Relaxed structures from a DFT study of these cases:
- a 2-atom Rh cluster on Si(100)-(2×1), with one Cl on each dimer atom
- a single Rh adatom on Si(100)-(2×1), with one Cl on each dimer atom
- a 3-atom Rh cluster on Si(100)-(2×1), with one Cl on each dimer atom

They can include metastable forms and reference structures, such as a clean host or a free molecule. Learned potentials proposed many of the starting structures, and made any amorphous part.

A slab (Cl8H16RhSi56), relaxed in r2SCAN+rVV10 with the first 32 atoms held:
81
Lattice="10.8715 0 0 0 10.8715 0 0 0 29.4" pbc="T T F"
H 0.806 0.807 2.004
H 6.24 0.805 2
H 1.913 1.914 2.004
H 7.35 1.915 2
H 3.524 3.525 2.004
H 8.958 3.523 2
H 4.631 4.632 2.004
H 10.068 4.633 2
H 0.804 6.241 2
H 6.241 6.242 2.004
H 1.914 7.351 2
H 7.349 7.35 2.004
H 3.522 8.959 2
H 8.959 8.96 2.004
H 4.632 10.069 2
H 10.066 10.068 2.004
Si 0 0.001 2.927
Si 5.436 0.001 2.927
Si 2.718 2.719 2.927
Si 8.154 2.719 2.927
Si 0 5.437 2.927
Si 5.436 5.437 2.927
Si 2.718 8.155 2.927
Si 8.154 8.155 2.927
Si 4.077 1.36 4.286
Si 9.513 1.36 4.286
Si 1.359 4.078 4.286
Si 6.795 4.078 4.286
Si 4.077 6.796 4.286
Si 9.513 6.796 4.286
Si 1.359 9.514 4.286
Si 6.795 9.514 4.286
Si 8.134 0.022 5.647
Si 10.855 2.734 5.639
Si 8.171 5.42 5.624
Si 5.421 8.171 5.638
Si 2.735 10.856 5.625
Si 5.468 2.687 5.677
Si 2.697 5.458 5.656
Si 0.014 8.142 5.658
Si 1.371 1.361 6.914
Si 4.077 4.078 6.944
Si 6.794 6.784 6.913
Si 9.504 9.523 6.949
Si 9.527 4.104 7.041
Si 4.05 9.498 7.04
Si 6.822 1.333 7.106
Si 1.356 6.799 7.091
Si 0.019 0.021 8.245
Si 8.133 8.136 8.244
Si 2.697 2.725 8.258
Si 5.43 5.458 8.257
Si 8.19 2.829 8.495
Si 10.863 5.44 8.502
Si 2.715 8.163 8.502
Si 5.325 10.837 8.493
Rh 7.37 0.784 9.541
Si 3.962 1.419 9.747
Si 9.656 1.385 9.687
Si 6.736 4.194 9.747
Si 9.423 6.869 9.739
Si 6.77 9.372 9.686
Si 1.287 9.604 9.739
Si 1.413 4.011 9.75
Si 4.146 6.743 9.75
Si 4.954 3.203 10.936
Si 3.237 4.92 10.948
Si 10.333 8.694 10.922
Si 2.19 0.516 10.997
Si 0.502 2.229 11.024
Si 7.64 5.967 10.997
Si 5.929 7.655 11.024
Si 8.633 10.402 11.031
Cl 10.852 8.174 12.847
Cl 5.459 2.697 12.867
Cl 10.862 2.754 12.941
Cl 2.748 5.409 12.888
Cl 8.163 5.443 12.917
Cl 5.402 8.166 12.941
Cl 2.711 10.863 12.917
Cl 8.293 10.742 13.029

A slab (Cl8H16RhSi56), relaxed in PBEsol with the first 32 atoms held:
81
Lattice="10.8715 0 0 0 10.8715 0 0 0 29.4" pbc="T T F"
H 0.806 0.807 2.004
H 6.24 0.805 2
H 1.913 1.914 2.004
H 7.35 1.915 2
H 3.524 3.525 2.004
H 8.958 3.523 2
H 4.631 4.632 2.004
H 10.068 4.633 2
H 0.804 6.241 2
H 6.241 6.242 2.004
H 1.914 7.351 2
H 7.349 7.35 2.004
H 3.522 8.959 2
H 8.959 8.96 2.004
H 4.632 10.069 2
H 10.066 10.068 2.004
Si 0 0.001 2.927
Si 5.436 0.001 2.927
Si 2.718 2.719 2.927
Si 8.154 2.719 2.927
Si 0 5.437 2.927
Si 5.436 5.437 2.927
Si 2.718 8.155 2.927
Si 8.154 8.155 2.927
Si 4.077 1.36 4.286
Si 9.513 1.36 4.286
Si 1.359 4.078 4.286
Si 6.795 4.078 4.286
Si 4.077 6.796 4.286
Si 9.513 6.796 4.286
Si 1.359 9.514 4.286
Si 6.795 9.514 4.286
Si 8.131 0.024 5.642
Si 10.857 2.732 5.635
Si 8.172 5.419 5.62
Si 5.423 8.169 5.635
Si 2.736 10.855 5.62
Si 5.467 2.688 5.675
Si 2.696 5.459 5.654
Si 0.011 8.144 5.657
Si 1.373 1.36 6.909
Si 4.076 4.079 6.941
Si 6.795 6.782 6.909
Si 9.5 9.527 6.948
Si 9.531 4.104 7.03
Si 4.051 9.495 7.03
Si 6.82 1.334 7.094
Si 1.354 6.8 7.085
Si 0.02 0.023 8.242
Si 8.132 8.135 8.242
Si 2.697 2.725 8.255
Si 5.43 5.458 8.255
Si 8.187 2.837 8.479
Si 10.862 5.438 8.492
Si 2.716 8.164 8.492
Si 5.318 10.839 8.479
Rh 7.363 0.791 9.487
Si 3.963 1.416 9.739
Si 9.653 1.391 9.674
Si 1.407 4.01 9.739
Si 6.739 4.192 9.74
Si 4.145 6.747 9.739
Si 9.424 6.864 9.729
Si 6.763 9.373 9.675
Si 1.291 9.603 9.729
Si 4.953 3.202 10.92
Si 3.24 4.915 10.926
Si 10.326 8.7 10.898
Si 2.184 0.518 10.985
Si 0.501 2.227 11.016
Si 7.637 5.971 10.985
Si 5.928 7.654 11.015
Si 8.626 10.4 10.991
Cl 10.818 8.209 12.84
Cl 2.697 0.001 12.913
Cl 0.009 2.745 12.943
Cl 5.43 2.725 12.869
Cl 2.756 5.398 12.872
Cl 8.153 5.459 12.913
Cl 5.409 8.145 12.943
Cl 8.28 10.745 12.99

A slab (Cl8H16RhSi56), relaxed in rev-vdW-DF2 with the first 32 atoms held:
81
Lattice="10.8715 0 0 0 10.8715 0 0 0 29.4" pbc="T T F"
H 0.806 0.807 2.004
H 6.24 0.805 2
H 1.913 1.914 2.004
H 7.35 1.915 2
H 3.524 3.525 2.004
H 8.958 3.523 2
H 4.631 4.632 2.004
H 10.068 4.633 2
H 0.804 6.241 2
H 6.241 6.242 2.004
H 1.914 7.351 2
H 7.349 7.35 2.004
H 3.522 8.959 2
H 8.959 8.96 2.004
H 4.632 10.069 2
H 10.066 10.068 2.004
Si 0 0.001 2.927
Si 5.436 0.001 2.927
Si 2.718 2.719 2.927
Si 8.154 2.719 2.927
Si 0 5.437 2.927
Si 5.436 5.437 2.927
Si 2.718 8.155 2.927
Si 8.154 8.155 2.927
Si 4.077 1.36 4.286
Si 9.513 1.36 4.286
Si 1.359 4.078 4.286
Si 6.795 4.078 4.286
Si 4.077 6.796 4.286
Si 9.513 6.796 4.286
Si 1.359 9.514 4.286
Si 6.795 9.514 4.286
Si 10.857 2.732 5.649
Si 8.17 5.421 5.634
Si 5.423 8.169 5.649
Si 2.734 10.856 5.634
Si 8.133 0.022 5.659
Si 5.466 2.689 5.686
Si 2.698 5.457 5.666
Si 0.012 8.143 5.669
Si 1.372 1.36 6.936
Si 6.795 6.783 6.935
Si 4.077 4.078 6.966
Si 9.502 9.524 6.973
Si 6.819 1.335 7.122
Si 9.531 4.107 7.054
Si 1.356 6.799 7.108
Si 4.048 9.495 7.053
Si 0.021 0.02 8.278
Si 2.699 2.724 8.289
Si 5.431 5.456 8.289
Si 8.135 8.133 8.278
Si 8.193 2.829 8.512
Si 10.865 5.438 8.529
Si 2.717 8.161 8.529
Si 5.325 10.834 8.512
Rh 7.373 0.781 9.596
Si 9.661 1.391 9.723
Si 6.764 9.366 9.722
Si 3.968 1.413 9.782
Si 1.412 4.011 9.789
Si 6.742 4.187 9.782
Si 4.145 6.743 9.789
Si 9.427 6.864 9.779
Si 1.292 9.6 9.779
Si 2.197 0.511 11.045
Si 4.962 3.193 10.981
Si 3.239 4.916 10.995
Si 7.644 5.958 11.045
Si 10.339 8.687 10.971
Si 0.504 2.228 11.076
Si 5.928 7.652 11.076
Si 8.634 10.397 11.095
Cl 5.471 2.684 12.926
Cl 2.741 5.415 12.945
Cl 0.004 8.152 12.903
Cl 10.853 2.759 13.004
Cl 8.176 5.426 12.975
Cl 5.397 8.174 13.005
Cl 2.728 10.85 12.975
Cl 8.294 10.736 13.108

A slab (Cl8H16Rh2Si56), relaxed in r2SCAN+rVV10 with the first 32 atoms held:
82
Lattice="10.8715 0 0 0 10.8715 0 0 0 29.4" pbc="T T F"
H 0.806 0.807 2.004
H 6.24 0.805 2
H 1.913 1.914 2.004
H 7.35 1.915 2
H 3.524 3.525 2.004
H 8.958 3.523 2
H 4.631 4.632 2.004
H 10.068 4.633 2
H 0.804 6.241 2
H 6.241 6.242 2.004
H 1.914 7.351 2
H 7.349 7.35 2.004
H 3.522 8.959 2
H 8.959 8.96 2.004
H 4.632 10.069 2
H 10.066 10.068 2.004
Si 0 0.001 2.927
Si 5.436 0.001 2.927
Si 2.718 2.719 2.927
Si 8.154 2.719 2.927
Si 0 5.437 2.927
Si 5.436 5.437 2.927
Si 2.718 8.155 2.927
Si 8.154 8.155 2.927
Si 4.077 1.36 4.286
Si 9.513 1.36 4.286
Si 1.359 4.078 4.286
Si 6.795 4.078 4.286
Si 4.077 6.796 4.286
Si 9.513 6.796 4.286
Si 1.359 9.514 4.286
Si 6.795 9.514 4.286
Si 8.112 0.038 5.624
Si 10.851 2.746 5.647
Si 2.721 5.442 5.645
Si 0.021 8.123 5.616
Si 2.737 10.86 5.636
Si 5.449 2.72 5.653
Si 8.162 5.417 5.659
Si 5.423 8.161 5.661
Si 1.402 1.402 6.926
Si 9.571 9.583 6.86
Si 4.117 4.112 6.996
Si 1.332 6.759 7.024
Si 6.81 6.799 6.973
Si 6.763 1.352 7.059
Si 9.508 4.081 7.078
Si 4.07 9.511 7.051
Si 0.02 0.044 8.207
Si 8.299 8.212 8.178
Si 2.772 2.716 8.293
Si 8.146 2.684 8.431
Si 5.259 5.615 8.399
Si 2.592 8.211 8.366
Si 5.432 10.842 8.45
Si 0.027 5.41 8.462
Rh 7.047 6.873 9.554
Si 9.551 1.246 9.677
Si 1.399 3.948 9.734
Si 6.839 9.443 9.728
Si 1.218 9.579 9.679
Si 4.006 1.343 9.755
Si 9.53 6.775 9.786
Si 3.722 6.895 9.894
Si 7.131 3.516 10.367
Rh 5.306 5.122 10.646
Si 2.169 0.443 10.922
Si 0.453 2.155 10.92
Si 5.516 7.921 10.936
Si 10.351 8.634 10.946
Si 8.638 10.34 10.928
Si 2.999 4.99 11.069
Si 8.043 5.47 11.113
Si 5.084 2.854 11.177
Cl 10.785 2.651 12.845
Cl 2.625 10.718 12.839
Cl 8.143 0.015 12.853
Cl 0.032 8.227 12.888
Cl 2.439 5.275 13.024
Cl 5.441 8.054 12.973
Cl 8.126 5.717 13.145
Cl 5 2.402 13.181

A slab (Cl8H16Rh2Si56), relaxed in r2SCAN+rVV10 with the first 32 atoms held:
82
Lattice="10.8715 0 0 0 10.8715 0 0 0 29.4" pbc="T T F"
H 0.806 0.807 2.004
H 6.24 0.805 2
H 1.913 1.914 2.004
H 7.35 1.915 2
H 3.524 3.525 2.004
H 8.958 3.523 2
H 4.631 4.632 2.004
H 10.068 4.633 2
H 0.804 6.241 2
H 6.241 6.242 2.004
H 1.914 7.351 2
H 7.349 7.35 2.004
H 3.522 8.959 2
H 8.959 8.96 2.004
H 4.632 10.069 2
H 10.066 10.068 2.004
Si 0 0.001 2.927
Si 5.436 0.001 2.927
Si 2.718 2.719 2.927
Si 8.154 2.719 2.927
Si 0 5.437 2.927
Si 5.436 5.437 2.927
Si 2.718 8.155 2.927
Si 8.154 8.155 2.927
Si 4.077 1.36 4.286
Si 9.513 1.36 4.286
Si 1.359 4.078 4.286
Si 6.795 4.078 4.286
Si 4.077 6.796 4.286
Si 9.513 6.796 4.286
Si 1.359 9.514 4.286
Si 6.795 9.514 4.286
Si 10.858 2.707 5.622
Si 8.142 5.423 5.622
Si 2.73 5.451 5.622
Si 0.014 8.167 5.622
Si 8.138 0.013 5.663
Si 5.447 2.703 5.663
Si 5.425 8.171 5.663
Si 2.734 10.861 5.663
Si 1.356 1.374 6.965
Si 9.377 3.942 6.967
Si 4.063 4.081 6.964
Si 6.809 6.793 6.964
Si 1.496 6.932 6.967
Si 9.516 9.5 6.965
Si 6.774 1.34 7.093
Si 4.098 9.534 7.093
Si 0 5.437 7.859
Si 0 0.001 8.286
Si 2.632 2.806 8.312
Si 5.436 5.437 8.286
Si 8.24 8.068 8.312
Si 5.436 0.001 8.522
Si 8.088 2.653 8.555
Si 2.784 8.221 8.555
Rh 9.741 4.302 9.427
Rh 1.133 6.573 9.426
Si 3.97 1.467 9.745
Si 6.902 9.407 9.745
Si 9.569 1.268 9.793
Si 1.307 4.132 9.836
Si 6.703 4.134 9.794
Si 4.169 6.74 9.794
Si 9.565 6.742 9.836
Si 1.303 9.606 9.793
Si 2.189 0.558 10.994
Si 0.457 2.276 11.03
Si 4.88 3.246 10.994
Si 3.163 4.979 11.031
Si 7.709 5.895 11.031
Si 5.991 7.628 10.994
Si 10.415 8.598 11.031
Si 8.682 10.316 10.994
Cl 2.713 0.072 12.924
Cl 5.369 2.721 12.923
Cl 5.504 8.153 12.923
Cl 8.159 10.802 12.924
Cl 10.825 2.667 12.988
Cl 8.101 5.391 12.988
Cl 2.771 5.482 12.988
Cl 0.047 8.207 12.988

A slab (Cl8H16Rh2Si56), relaxed in PBEsol with the first 32 atoms held:
82
Lattice="10.8715 0 0 0 10.8715 0 0 0 29.4" pbc="T T F"
H 0.806 0.807 2.004
H 6.24 0.805 2
H 1.913 1.914 2.004
H 7.35 1.915 2
H 3.524 3.525 2.004
H 8.958 3.523 2
H 4.631 4.632 2.004
H 10.068 4.633 2
H 0.804 6.241 2
H 6.241 6.242 2.004
H 1.914 7.351 2
H 7.349 7.35 2.004
H 3.522 8.959 2
H 8.959 8.96 2.004
H 4.632 10.069 2
H 10.066 10.068 2.004
Si 0 0.001 2.927
Si 5.436 0.001 2.927
Si 2.718 2.719 2.927
Si 8.154 2.719 2.927
Si 0 5.437 2.927
Si 5.436 5.437 2.927
Si 2.718 8.155 2.927
Si 8.154 8.155 2.927
Si 4.077 1.36 4.286
Si 9.513 1.36 4.286
Si 1.359 4.078 4.286
Si 6.795 4.078 4.286
Si 4.077 6.796 4.286
Si 9.513 6.796 4.286
Si 1.359 9.514 4.286
Si 6.795 9.514 4.286
Si 8.108 0.042 5.62
Si 5.449 2.717 5.646
Si 10.849 2.748 5.644
Si 2.723 5.441 5.642
Si 0.023 8.122 5.613
Si 2.736 10.859 5.634
Si 8.164 5.418 5.655
Si 5.424 8.162 5.659
Si 9.586 9.601 6.847
Si 1.406 1.41 6.92
Si 4.127 4.114 6.986
Si 1.329 6.755 7.017
Si 6.823 6.809 6.967
Si 4.071 9.511 7.048
Si 6.757 1.347 7.053
Si 9.51 4.086 7.072
Si 0.022 0.062 8.209
Si 8.325 8.227 8.171
Si 2.779 2.72 8.282
Si 8.136 2.692 8.411
Si 5.254 5.635 8.377
Si 2.582 8.215 8.351
Si 5.432 10.836 8.448
Si 0.027 5.412 8.459
Rh 7.053 6.876 9.521
Si 3.998 1.339 9.744
Si 9.526 1.252 9.669
Si 1.395 3.939 9.72
Si 6.832 9.424 9.718
Si 1.209 9.574 9.672
Si 9.524 6.77 9.779
Si 3.693 6.869 9.872
Si 7.11 3.507 10.349
Rh 5.317 5.143 10.635
Si 2.155 0.445 10.905
Si 0.441 2.148 10.899
Si 5.498 7.89 10.914
Si 10.337 8.634 10.93
Si 8.627 10.333 10.91
Si 3.012 4.948 11.06
Si 8.018 5.465 11.1
Si 5.042 2.875 11.164
Cl 8.154 0.003 12.845
Cl 10.802 2.642 12.836
Cl 2.602 10.752 12.837
Cl 0.014 8.247 12.882
Cl 2.453 5.25 13.017
Cl 5.439 8.042 12.955
Cl 8.116 5.726 13.133
Cl 4.983 2.414 13.17

A slab (Cl8H16Rh2Si56), relaxed in rev-vdW-DF2 with the first 32 atoms held:
82
Lattice="10.8715 0 0 0 10.8715 0 0 0 29.4" pbc="T T F"
H 0.806 0.807 2.004
H 6.24 0.805 2
H 1.913 1.914 2.004
H 7.35 1.915 2
H 3.524 3.525 2.004
H 8.958 3.523 2
H 4.631 4.632 2.004
H 10.068 4.633 2
H 0.804 6.241 2
H 6.241 6.242 2.004
H 1.914 7.351 2
H 7.349 7.35 2.004
H 3.522 8.959 2
H 8.959 8.96 2.004
H 4.632 10.069 2
H 10.066 10.068 2.004
Si 0 0.001 2.927
Si 5.436 0.001 2.927
Si 2.718 2.719 2.927
Si 8.154 2.719 2.927
Si 0 5.437 2.927
Si 5.436 5.437 2.927
Si 2.718 8.155 2.927
Si 8.154 8.155 2.927
Si 4.077 1.36 4.286
Si 9.513 1.36 4.286
Si 1.359 4.078 4.286
Si 6.795 4.078 4.286
Si 4.077 6.796 4.286
Si 9.513 6.796 4.286
Si 1.359 9.514 4.286
Si 6.795 9.514 4.286
Si 8.112 0.039 5.634
Si 0.022 8.122 5.624
Si 2.736 10.861 5.647
Si 5.448 2.72 5.662
Si 10.852 2.746 5.658
Si 2.725 5.438 5.656
Si 8.161 5.418 5.669
Si 5.425 8.159 5.672
Si 9.576 9.586 6.875
Si 1.406 1.405 6.95
Si 4.121 4.11 7.019
Si 1.331 6.755 7.038
Si 6.812 6.799 6.998
Si 6.761 1.351 7.076
Si 9.507 4.083 7.095
Si 4.07 9.51 7.067
Si 0.02 0.048 8.238
Si 8.31 8.212 8.208
Si 2.778 2.715 8.329
Si 5.253 5.621 8.432
Si 2.586 8.213 8.385
Si 8.138 2.691 8.453
Si 0.031 5.407 8.487
Si 5.434 10.837 8.476
Rh 7.058 6.86 9.6
Si 9.541 1.25 9.711
Si 1.216 9.575 9.715
Si 4.01 1.333 9.797
Si 1.396 3.947 9.773
Si 9.545 6.768 9.829
Si 6.841 9.443 9.764
Si 3.704 6.899 9.936
Si 7.152 3.487 10.429
Rh 5.306 5.109 10.692
Si 2.167 0.437 10.967
Si 0.445 2.153 10.963
Si 5.506 7.925 10.98
Si 10.352 8.632 10.995
Si 8.635 10.341 10.974
Si 2.991 4.988 11.123
Si 5.087 2.838 11.237
Si 8.063 5.451 11.171
Cl 8.129 0.022 12.909
Cl 10.772 2.657 12.901
Cl 0.04 8.221 12.95
Cl 2.625 10.703 12.896
Cl 5.435 8.061 13.032
Cl 2.424 5.29 13.089
Cl 8.138 5.699 13.218
Cl 5.018 2.381 13.254

A slab (Cl8H16Rh3Si56), relaxed in r2SCAN+rVV10 with the first 32 atoms held:
83
Lattice="10.8715 0 0 0 10.8715 0 0 0 29.4" pbc="T T F"
H 0.806 0.807 2.004
H 6.24 0.805 2
H 1.913 1.914 2.004
H 7.35 1.915 2
H 3.524 3.525 2.004
H 8.958 3.523 2
H 4.631 4.632 2.004
H 10.068 4.633 2
H 0.804 6.241 2
H 6.241 6.242 2.004
H 1.914 7.351 2
H 7.349 7.35 2.004
H 3.522 8.959 2
H 8.959 8.96 2.004
H 4.632 10.069 2
H 10.066 10.068 2.004
Si 0 0.001 2.927
Si 5.436 0.001 2.927
Si 2.718 2.719 2.927
Si 8.154 2.719 2.927
Si 0 5.437 2.927
Si 5.436 5.437 2.927
Si 2.718 8.155 2.927
Si 8.154 8.155 2.927
Si 4.077 1.36 4.286
Si 9.513 1.36 4.286
Si 1.359 4.078 4.286
Si 6.795 4.078 4.286
Si 4.077 6.796 4.286
Si 9.513 6.796 4.286
Si 1.359 9.514 4.286
Si 6.795 9.514 4.286
Si 0.002 2.717 5.636
Si 5.443 2.711 5.626
Si 8.162 5.435 5.617
Si 5.42 8.175 5.646
Si 8.155 10.868 5.646
Si 2.702 5.451 5.651
Si 0.016 8.146 5.656
Si 2.714 10.866 5.657
Si 4.078 4.067 6.944
Si 6.807 6.798 6.935
Si 1.316 1.334 6.988
Si 6.776 1.362 7.018
Si 9.527 4.113 6.995
Si 9.557 9.546 6.978
Si 1.361 6.796 7.072
Si 4.069 9.518 7.056
Si 8.32 2.591 8.299
Si 2.726 2.692 8.26
Si 5.442 5.444 8.252
Si 8.199 8.132 8.259
Si 10.746 0.115 8.412
Si 5.456 10.859 8.449
Si 0.024 5.386 8.455
Si 2.711 8.173 8.454
Si 4.028 1.412 9.745
Si 1.405 3.951 9.73
Si 4.143 6.752 9.689
Si 6.868 9.441 9.712
Si 1.297 9.585 9.704
Si 9.45 6.796 9.753
Rh 6.53 1.963 9.899
Rh 9.45 1.479 9.961
Si 6.576 4.303 9.981
Rh 8.934 4.344 9.98
Si 8.858 10.31 10.611
Si 3.166 4.978 10.888
Si 5.933 7.676 10.926
Si 10.451 8.558 10.933
Si 2.267 0.438 10.971
Si 0.562 2.132 11.034
Si 4.792 3.21 11.158
Si 7.667 6.034 11.209
Si 8.187 2.62 11.442
Cl 2.639 5.678 12.751
Cl 5.375 8.282 12.811
Cl 10.833 8.249 12.928
Cl 2.786 10.697 12.863
Cl 0.611 2.734 13.025
Cl 4.731 2.835 13.179
Cl 8.037 6.011 13.231
Cl 8.04 2.61 13.455

A slab (Cl8H16Rh3Si56), relaxed in PBEsol with the first 32 atoms held:
83
Lattice="10.8715 0 0 0 10.8715 0 0 0 29.4" pbc="T T F"
H 0.806 0.807 2.004
H 6.24 0.805 2
H 1.913 1.914 2.004
H 7.35 1.915 2
H 3.524 3.525 2.004
H 8.958 3.523 2
H 4.631 4.632 2.004
H 10.068 4.633 2
H 0.804 6.241 2
H 6.241 6.242 2.004
H 1.914 7.351 2
H 7.349 7.35 2.004
H 3.522 8.959 2
H 8.959 8.96 2.004
H 4.632 10.069 2
H 10.066 10.068 2.004
Si 0 0.001 2.927
Si 5.436 0.001 2.927
Si 2.718 2.719 2.927
Si 8.154 2.719 2.927
Si 0 5.437 2.927
Si 5.436 5.437 2.927
Si 2.718 8.155 2.927
Si 8.154 8.155 2.927
Si 4.077 1.36 4.286
Si 9.513 1.36 4.286
Si 1.359 4.078 4.286
Si 6.795 4.078 4.286
Si 4.077 6.796 4.286
Si 9.513 6.796 4.286
Si 1.359 9.514 4.286
Si 6.795 9.514 4.286
Si 0.001 2.716 5.634
Si 5.44 2.71 5.621
Si 8.162 5.439 5.612
Si 2.703 5.45 5.645
Si 5.422 8.174 5.638
Si 8.154 10.87 5.648
Si 0.016 8.144 5.652
Si 2.716 10.865 5.651
Si 4.071 4.059 6.936
Si 6.814 6.807 6.928
Si 1.316 1.329 6.977
Si 6.761 1.358 7.017
Si 9.534 4.128 6.988
Si 4.069 9.509 7.043
Si 9.563 9.55 6.973
Si 1.368 6.796 7.062
Si 5.443 5.443 8.224
Si 8.33 2.587 8.263
Si 2.721 2.684 8.254
Si 8.205 8.143 8.258
Si 10.756 0.111 8.404
Si 0.05 5.38 8.445
Si 2.722 8.164 8.444
Si 5.457 10.834 8.438
Si 4.033 1.392 9.712
Si 1.4 3.932 9.735
Si 4.151 6.734 9.675
Si 9.467 6.794 9.72
Si 6.865 9.44 9.719
Si 1.313 9.583 9.686
Rh 6.528 1.932 9.821
Rh 9.469 1.482 9.922
Si 6.598 4.287 9.921
Rh 8.966 4.352 9.907
Si 8.883 10.302 10.546
Si 3.198 4.938 10.864
Si 5.957 7.633 10.904
Si 10.464 8.554 10.9
Si 2.279 0.433 10.959
Si 0.558 2.107 11.028
Si 4.827 3.171 11.114
Si 7.706 6.009 11.172
Si 8.182 2.63 11.373
Cl 2.698 5.601 12.751
Cl 5.394 8.191 12.805
Cl 2.818 10.681 12.847
Cl 10.828 8.259 12.905
Cl 0.594 2.686 13.027
Cl 4.76 2.791 13.136
Cl 8.079 6.003 13.195
Cl 8.03 2.654 13.391

A slab (Cl8H16Rh3Si56), relaxed in rev-vdW-DF2 with the first 32 atoms held:
83
Lattice="10.8715 0 0 0 10.8715 0 0 0 29.4" pbc="T T F"
H 0.806 0.807 2.004
H 6.24 0.805 2
H 1.913 1.914 2.004
H 7.35 1.915 2
H 3.524 3.525 2.004
H 8.958 3.523 2
H 4.631 4.632 2.004
H 10.068 4.633 2
H 0.804 6.241 2
H 6.241 6.242 2.004
H 1.914 7.351 2
H 7.349 7.35 2.004
H 3.522 8.959 2
H 8.959 8.96 2.004
H 4.632 10.069 2
H 10.066 10.068 2.004
Si 0 0.001 2.927
Si 5.436 0.001 2.927
Si 2.718 2.719 2.927
Si 8.154 2.719 2.927
Si 0 5.437 2.927
Si 5.436 5.437 2.927
Si 2.718 8.155 2.927
Si 8.154 8.155 2.927
Si 4.077 1.36 4.286
Si 9.513 1.36 4.286
Si 1.359 4.078 4.286
Si 6.795 4.078 4.286
Si 4.077 6.796 4.286
Si 9.513 6.796 4.286
Si 1.359 9.514 4.286
Si 6.795 9.514 4.286
Si 0.004 2.714 5.643
Si 5.441 2.713 5.636
Si 8.16 5.437 5.627
Si 2.702 5.451 5.662
Si 0.013 8.148 5.667
Si 5.421 8.175 5.657
Si 2.713 10.868 5.666
Si 8.157 10.866 5.655
Si 1.317 1.333 7.009
Si 6.776 1.361 7.031
Si 4.074 4.064 6.968
Si 9.526 4.11 7.005
Si 6.811 6.802 6.958
Si 9.556 9.549 7.005
Si 1.358 6.796 7.089
Si 4.069 9.519 7.072
Si 8.323 2.587 8.325
Si 2.722 2.693 8.297
Si 5.44 5.448 8.278
Si 8.198 8.137 8.299
Si 10.745 0.12 8.445
Si 0.016 5.38 8.477
Si 2.708 8.177 8.476
Si 5.46 10.863 8.472
Si 4.136 6.756 9.723
Si 1.298 9.586 9.74
Si 4.032 1.412 9.784
Si 1.386 3.948 9.773
Si 9.448 6.79 9.793
Si 6.867 9.456 9.755
Rh 9.455 1.482 10.008
Rh 6.524 1.967 9.962
Si 6.558 4.322 10.032
Rh 8.932 4.344 10.051
Si 8.856 10.309 10.688
Si 3.149 4.986 10.931
Si 2.277 0.431 11.023
Si 5.924 7.688 10.971
Si 10.458 8.547 10.978
Si 0.567 2.127 11.097
Si 4.774 3.215 11.22
Si 7.662 6.05 11.274
Si 8.185 2.609 11.519
Cl 2.621 5.705 12.802
Cl 5.363 8.296 12.87
Cl 2.803 10.682 12.926
Cl 10.848 8.235 12.987
Cl 0.619 2.738 13.1
Cl 4.721 2.847 13.256
Cl 8.027 6.013 13.311
Cl 8.039 2.582 13.547
